Relaxed crystal structures

LaZn2P2 (P-3m1), relaxed in r2SCAN:
{"group": "P-3m1", "cell": {"a": 4.104, "c": 6.87}, "sites": [["La", "1a", 0, 0, 0], ["Zn", "2d", "1/3", "2/3", 0.3606], ["P", "2d", "1/3", "2/3", 0.7224]]}

CaCu2P2 (P-3m1), relaxed in r2SCAN:
{"group": "P-3m1", "cell": {"a": 3.846, "c": 6.742}, "sites": [["Ca", "1a", 0, 0, 0], ["Cu", "2d", "1/3", "2/3", 0.3794], ["P", "2d", "1/3", "2/3", 0.7225]]}

Zn2AlSiP4 (I-42m), relaxed in r2SCAN:
{"group": "I-42m", "cell": {"a": 5.294, "c": 11.143}, "sites": [["Al", "2a", 0, 0, 0], ["Si", "2b", 0, 0, 0.5], ["Zn", "4d", 0, 0.5, 0.25], ["P", "8i", 0.259, 0.259, 0.1218]]}

Be2Zn2P3 (I-4m2), relaxed in r2SCAN:
{"group": "I-4m2", "cell": {"a": 3.627, "c": 17.27}, "sites": [["Be", "2a", 0, 0, 0], ["Be", "2b", 0, 0, 0.5], ["Zn", "4e", 0, 0, 0.166], ["P", "2c", 0, 0.5, 0.25], ["P", "4f", 0, 0.5, 0.9271]]}

Be2ZnP2 (R3m), relaxed in r2SCAN:
{"group": "R3m", "cell": {"a": 3.667, "c": 19.199}, "sites": [["P", "3a", 0, 0, 0], ["Be", "3a", 0, 0, 0.1102], ["Be", "3a", 0, 0, 0.3612], ["P", "3a", 0, 0, 0.484], ["Zn", "3a", 0, 0, 0.8814]]}

Be3Zn2SiP2 (Imm2), relaxed in r2SCAN:
{"group": "Imm2", "cell": {"a": 3.767, "b": 3.808, "c": 16.629}, "sites": [["Si", "2b", 0, 0.5, 0], ["Be", "2a", 0, 0, 0.9196], ["Be", "2a", 0, 0, 0.4239], ["P", "2b", 0, 0.5, 0.3497], ["Be", "2a", 0, 0, 0.0843], ["Zn", "2a", 0, 0, 0.5911], ["P", "2b", 0, 0.5, 0.6702], ["Zn", "2a", 0, 0, 0.2593]]}

LiBe2Zn2P3 (R-3m), relaxed in r2SCAN:
{"group": "R-3m", "cell": {"a": 3.717, "c": 31.351}, "sites": [["P", "3a", 0, 0, 0], ["Li", "3b", 0, 0, 0.5], ["Be", "6c", 0, 0, 0.1075], ["P", "6c", 0, 0, 0.222], ["Zn", "6c", 0, 0, 0.2978]]}

AgBe2Zn2P3 (R-3m), relaxed in r2SCAN:
{"group": "R-3m", "cell": {"a": 3.727, "c": 32.438}, "sites": [["P", "3a", 0, 0, 0], ["Ag", "3b", 0, 0, 0.5], ["Be", "6c", 0, 0, 0.1075], ["P", "6c", 0, 0, 0.2255], ["Zn", "6c", 0, 0, 0.2992]]}

Be2Zn2P3 (R-3m), relaxed in r2SCAN:
{"group": "R-3m", "cell": {"a": 3.61, "c": 29.938}, "sites": [["P", "3a", 0, 0, 0], ["Be", "6c", 0, 0, 0.1416], ["P", "6c", 0, 0, 0.2149], ["Zn", "6c", 0, 0, 0.2916]]}

KBe2Zn2P3 (R-3m), relaxed in r2SCAN:
{"group": "R-3m", "cell": {"a": 3.765, "c": 35.322}, "sites": [["P", "3a", 0, 0, 0], ["K", "3b", 0, 0, 0.5], ["Be", "6c", 0, 0, 0.0908], ["P", "6c", 0, 0, 0.2358], ["Zn", "6c", 0, 0, 0.3025]]}

CaBe2Zn2P3 (R-3m), relaxed in r2SCAN:
{"group": "R-3m", "cell": {"a": 3.753, "c": 32.943}, "sites": [["P", "3a", 0, 0, 0], ["Ca", "3b", 0, 0, 0.5], ["Be", "6c", 0, 0, 0.1003], ["P", "6c", 0, 0, 0.2273], ["Zn", "6c", 0, 0, 0.2998]]}

Be2ZnP2 (R3m), relaxed in PBEsol:
{"group": "R3m", "cell": {"a": 3.639, "c": 19.398}, "sites": [["P", "3a", 0, 0, 0], ["Be", "3a", 0, 0, 0.1132], ["Be", "3a", 0, 0, 0.6536], ["P", "3a", 0, 0, 0.4834], ["Zn", "3a", 0, 0, 0.8805]]}

BeZn2AsP (R3m), relaxed in r2SCAN:
{"group": "R3m", "cell": {"a": 3.811, "c": 21.345}, "sites": [["P", "3a", 0, 0, 0], ["Zn", "3a", 0, 0, 0.1112], ["Be", "3a", 0, 0, 0.3376], ["As", "3a", 0, 0, 0.4998], ["Zn", "3a", 0, 0, 0.889]]}
